Relaxed structures from a DFT study of Y in place of Hf paired with a vacancy of O at the 180° domain wall on (100) in polar orthorhombic (Pca21) Hf0.5Zr0.5O2

They can include metastable forms and reference structures, such as a clean host or a free molecule. Learned potentials proposed many of the starting structures, and made any amorphous part.

The defect with the wall at one place (Hf31O127YZr32, charge +1), relaxed in r2SCAN+rVV10:
191
Lattice="5.0629 5.039 0 -5.0629 5.039 0 -0.0854 -0.0874 41.9046" pbc="T T T"
Hf -4.949 4.934 0.157
Hf 0.114 4.934 0.157
O -2.818 5.78 0.582
O 2.245 5.78 0.582
O -1.222 3.425 1.251
O -1.222 8.464 1.251
O 1.294 3.591 1.36
O 1.294 8.63 1.36
O -0.465 0.796 1.922
O -0.465 5.835 1.922
Zr -2.408 4.901 2.433
Zr 2.654 4.901 2.433
Hf 0.079 2.565 2.764
Hf 0.079 7.604 2.764
O -3.093 6.65 3.226
O 1.97 6.65 3.226
O -1.158 3.937 3.849
O 3.905 3.937 3.849
O -3.709 3.927 3.987
O 1.354 3.927 3.987
O -0.582 1.563 4.513
O -0.582 6.602 4.513
Zr -2.44 2.551 5.038
Zr -2.44 7.59 5.038
Hf 0.091 4.891 5.378
Hf 0.091 9.93 5.378
O -3.13 5.868 5.878
O 1.933 5.868 5.878
O -1.167 3.523 6.45
O -1.167 8.562 6.45
O 1.35 3.522 6.613
O 1.35 8.561 6.613
O -0.593 0.851 7.134
O -0.593 5.89 7.134
Zr -2.442 4.9 7.657
Zr 2.621 4.9 7.657
Hf 0.084 2.557 7.992
Hf 0.084 7.596 7.993
O -3.143 6.616 8.51
O 1.92 6.616 8.51
O -1.172 3.919 9.068
O 3.891 3.92 9.068
O -3.717 3.926 9.237
O 1.346 3.926 9.236
O -0.602 1.553 9.756
O -0.602 6.592 9.757
Zr -2.45 2.543 10.275
Zr -2.45 7.582 10.275
Hf 0.078 4.887 10.609
Hf 0.078 9.927 10.61
O -3.15 5.867 11.136
O 1.911 5.868 11.138
O -1.177 3.525 11.688
O -1.177 8.563 11.689
O 1.339 3.515 11.859
O 1.339 8.554 11.862
O -0.61 0.851 12.379
O -0.61 5.888 12.38
Zr -2.455 4.898 12.893
Zr 2.607 4.896 12.893
Hf 0.072 2.554 13.229
Hf 0.072 7.589 13.228
O -3.159 6.611 13.761
O 1.904 6.608 13.765
O -1.183 3.912 14.309
O 3.879 3.909 14.309
O -3.728 3.922 14.485
O 1.332 3.93 14.484
O -0.618 1.543 15.004
O -0.616 6.587 15.011
Zr -2.46 2.542 15.51
Zr -2.465 7.577 15.512
Hf 0.066 9.913 15.841
Hf 0.065 4.887 15.854
O -3.166 5.858 16.384
O 1.893 5.878 16.406
O -1.19 3.529 16.921
O -1.19 8.56 16.93
O 1.328 3.506 17.091
O 1.32 8.536 17.121
O -0.633 0.844 17.622
O -0.614 5.888 17.67
Zr -2.475 4.899 18.138
Zr 2.605 4.892 18.118
Hf 0.056 2.532 18.445
Hf 0.068 7.6 18.499
O -3.193 6.592 19.015
O 1.861 6.571 19.106
O -1.192 3.892 19.522
O 3.886 3.915 19.54
O -3.724 3.928 19.724
O 1.351 3.906 19.66
O -0.651 1.596 20.282
O -0.653 6.586 20.389
Zr -2.484 2.585 20.803
Zr -2.486 7.575 20.79
Hf 0.148 4.83 20.948
Hf -4.996 4.915 21.103
O -3.156 5.901 21.669
O 1.665 5.989 21.769
O -1.242 8.648 22.135
O -1.174 3.881 22.232
O 1.297 3.537 22.293
O 1.329 8.606 22.282
O -0.627 0.924 22.858
Zr -2.655 4.835 23.506
Zr 2.613 4.897 23.455
Hf 0.062 2.612 23.765
Y 0.043 7.571 23.757
O -3.032 6.706 24.162
O 2.057 6.654 24.277
O -1.244 3.951 24.792
O 1.274 3.977 24.922
O 3.801 3.977 24.888
O -3.812 3.964 24.955
O -0.425 1.67 25.57
O -0.593 6.552 25.594
Zr -2.477 2.544 26.079
Zr 2.548 2.54 26.081
Hf 0.093 4.859 26.416
Hf 0.018 9.934 26.413
O -2.959 5.736 26.754
O 2.29 5.726 26.767
O 1.201 3.322 27.532
O -1.317 3.685 27.503
O 1.189 8.367 27.499
O -1.323 8.639 27.52
O 0.253 5.766 28.23
O 0.092 0.717 28.255
Zr -2.735 4.896 28.679
Zr 2.388 4.898 28.7
Hf -0.164 2.574 29.022
Hf -0.143 7.586 29.004
O -2.108 6.675 29.377
O 2.923 6.719 29.398
O -3.954 3.972 30.075
O 1.121 3.976 30.085
O -1.405 3.931 30.189
O 3.663 3.912 30.197
O 0.489 1.604 30.741
O 0.477 6.647 30.757
Zr -2.695 2.574 31.29
Zr 2.374 2.569 31.285
Hf -0.15 4.907 31.619
Hf 4.911 4.908 31.621
O -2.015 5.867 32.062
O 3.052 5.869 32.058
O 1.11 3.53 32.674
O 1.106 8.576 32.674
O -1.407 3.541 32.819
O -1.407 8.58 32.821
O 0.522 0.865 33.345
O 0.524 5.901 33.349
Zr -2.678 4.913 33.901
Zr 2.385 4.911 33.901
Hf -0.144 2.572 34.236
Hf -0.145 7.61 34.236
O -1.99 6.64 34.703
O 3.072 6.64 34.701
O -3.946 3.94 35.285
O 1.117 3.94 35.286
O -1.399 3.943 35.438
O 3.664 3.942 35.439
O 0.534 1.572 35.972
O 0.533 6.612 35.973
Zr -2.669 2.563 36.515
Zr 2.394 2.564 36.515
Hf -0.133 4.903 36.854
Hf -0.133 9.942 36.853
O -1.985 5.869 37.328
O 3.078 5.869 37.328
O 1.127 3.54 37.908
O 1.127 8.579 37.907
O -1.393 3.518 38.036
O -1.393 8.557 38.036
O 0.506 0.837 38.625
O 0.506 5.875 38.625
Zr -2.639 4.901 39.126
Zr 2.424 4.901 39.126
Hf -0.157 2.569 39.46
Hf -0.157 7.608 39.46
O -2.111 6.704 39.914
O 2.952 6.704 39.914
O -3.854 3.849 40.535
O 1.209 3.849 40.535
O -1.311 4.061 40.634
O 3.752 4.061 40.634
O 0.184 1.656 41.272
O 0.184 6.695 41.272
Zr -2.64 2.519 41.736
Zr 2.422 2.519 41.736

The defect with the wall at one place (Hf31O127YZr32, charge +1), relaxed in r2SCAN+rVV10:
191
Lattice="5.0629 5.039 0 -5.0629 5.039 0 -0.0854 -0.0874 41.9046" pbc="T T T"
Hf -4.95 4.928 0.156
Hf 0.112 4.928 0.156
O -2.819 5.777 0.581
O 2.244 5.777 0.581
O -1.221 3.423 1.25
O -1.221 8.462 1.25
O 1.295 3.588 1.359
O 1.296 8.627 1.359
O -0.464 0.794 1.921
O -0.464 5.833 1.921
Zr -2.408 4.901 2.433
Zr 2.655 4.901 2.433
Hf 0.081 2.564 2.764
Hf 0.08 7.603 2.764
O -3.09 6.65 3.226
O 1.973 6.65 3.226
O -1.155 3.938 3.848
O 3.907 3.938 3.848
O -3.707 3.928 3.987
O 1.356 3.928 3.987
O -0.58 1.564 4.513
O -0.58 6.604 4.513
Zr -2.437 2.555 5.039
Zr -2.437 7.594 5.039
Hf 0.095 4.894 5.378
Hf 0.094 9.933 5.378
O -3.127 5.872 5.878
O 1.936 5.872 5.878
O -1.163 3.528 6.45
O -1.163 8.567 6.45
O 1.355 3.527 6.614
O 1.355 8.566 6.614
O -0.588 0.857 7.134
O -0.588 5.896 7.135
Zr -2.437 4.907 7.659
Zr 2.626 4.907 7.658
Hf 0.089 2.562 7.993
Hf 0.089 7.602 7.994
O -3.137 6.623 8.511
O 1.926 6.623 8.511
O -1.165 3.928 9.068
O 3.898 3.928 9.069
O -3.711 3.933 9.239
O 1.352 3.934 9.238
O -0.596 1.562 9.757
O -0.596 6.601 9.758
Zr -2.442 2.554 10.277
Zr -2.443 7.593 10.277
Hf 0.086 4.897 10.611
Hf 0.086 9.937 10.612
O -3.143 5.878 11.139
O 1.918 5.879 11.14
O -1.17 3.537 11.689
O -1.169 8.575 11.691
O 1.347 3.528 11.862
O 1.347 8.567 11.865
O -0.603 0.864 12.381
O -0.602 5.901 12.382
Zr -2.446 4.911 12.896
Zr 2.615 4.91 12.896
Hf 0.08 2.567 13.232
Hf 0.081 7.602 13.232
O -3.151 6.625 13.765
O 1.912 6.622 13.769
O -1.174 3.927 14.311
O 3.889 3.924 14.312
O -3.719 3.936 14.489
O 1.342 3.945 14.488
O -0.61 1.558 15.006
O -0.608 6.603 15.013
Zr -2.449 2.559 15.514
Zr -2.455 7.594 15.516
Hf 0.076 9.929 15.846
Hf 0.076 4.904 15.858
O -3.157 5.877 16.39
O 1.901 5.898 16.412
O -1.18 3.549 16.923
O -1.179 8.579 16.935
O 1.339 3.526 17.096
O 1.332 8.557 17.13
O -0.625 0.866 17.622
O -0.604 5.909 17.672
Zr -2.464 4.92 18.144
Zr 2.616 4.913 18.123
Hf 0.066 2.551 18.448
Hf 0.08 7.619 18.507
O -3.187 6.609 19.023
O 1.871 6.589 19.118
O -1.181 3.911 19.524
O 3.9 3.941 19.546
O -3.71 3.946 19.739
O 1.362 3.928 19.666
O -0.639 1.617 20.279
O -0.651 6.605 20.381
Zr -2.465 2.607 20.815
Zr -2.476 7.6 20.794
Hf 0.157 4.856 20.951
Hf -4.983 4.941 21.111
O -3.148 5.94 21.692
O 1.649 6.03 21.787
O -1.224 8.662 22.142
O -1.161 3.916 22.233
O -3.707 3.612 22.301
O 1.307 3.563 22.303
O -0.663 0.963 22.832
Zr -2.632 4.869 23.53
Zr 2.608 4.916 23.458
Hf 0.057 2.624 23.774
Y 0.073 7.608 23.754
O -3.125 6.701 24.203
O 2.034 6.64 24.308
O -1.235 3.958 24.797
O 3.819 4.023 24.894
O -3.777 3.964 24.993
O 1.279 3.975 24.953
O -0.524 1.642 25.543
O -0.72 6.51 25.463
Zr -2.46 2.553 26.098
Zr 2.564 2.586 26.08
Hf -5.035 4.927 26.44
Hf 0.042 4.908 26.426
O -3.15 5.864 26.858
O 1.916 5.856 26.868
O -1.219 3.567 27.461
O -1.226 8.579 27.469
O 1.291 3.517 27.577
O 1.288 8.561 27.565
O -0.554 0.834 28.213
O -0.53 5.875 28.203
Zr -2.506 4.928 28.689
Zr 2.552 4.917 28.705
Hf 0.078 2.595 29.025
Hf 0.079 7.634 29.02
O -2.891 6.78 29.377
O 2.171 6.78 29.374
O -1.32 3.818 30.125
O 3.742 3.817 30.131
O -3.867 4.148 30.14
O 1.193 4.144 30.148
O 0.169 1.708 30.863
O 0.167 6.747 30.862
Zr -2.707 2.571 31.303
Zr 2.358 2.568 31.308
Hf -0.158 4.908 31.629
Hf 4.907 4.906 31.627
O -2.129 5.806 32.007
O 2.934 5.808 32.004
O 1.115 3.491 32.702
O 1.114 8.53 32.7
O -1.403 3.542 32.811
O -1.403 8.582 32.812
O 0.478 0.818 33.373
O 0.478 5.857 33.374
Zr -2.692 4.892 33.902
Zr 2.371 4.893 33.901
Hf -0.152 2.558 34.235
Hf -0.152 7.597 34.236
O -2.017 6.637 34.679
O 3.046 6.637 34.679
O -3.953 3.929 35.295
O 1.11 3.93 35.294
O -1.405 3.928 35.434
O 3.657 3.928 35.435
O 0.518 1.566 35.976
O 0.518 6.605 35.977
Zr -2.678 2.552 36.513
Zr 2.385 2.552 36.513
Hf -0.139 4.89 36.853
Hf -0.139 9.929 36.853
O -1.996 5.856 37.32
O 3.067 5.856 37.32
O 1.123 3.528 37.91
O 1.123 8.567 37.91
O -1.398 3.507 38.034
O -1.398 8.546 38.034
O 0.498 0.825 38.625
O 0.498 5.863 38.625
Zr -2.643 4.892 39.124
Zr 2.42 4.892 39.124
Hf -0.16 2.561 39.459
Hf -0.16 7.6 39.459
O -2.117 6.697 39.91
O 2.946 6.697 39.91
O -3.856 3.843 40.535
O 1.206 3.843 40.535
O -1.313 4.054 40.632
O 3.75 4.055 40.632
O 0.178 1.651 41.271
O 0.178 6.69 41.272
Zr -2.64 2.515 41.735
Zr 2.423 2.515 41.735
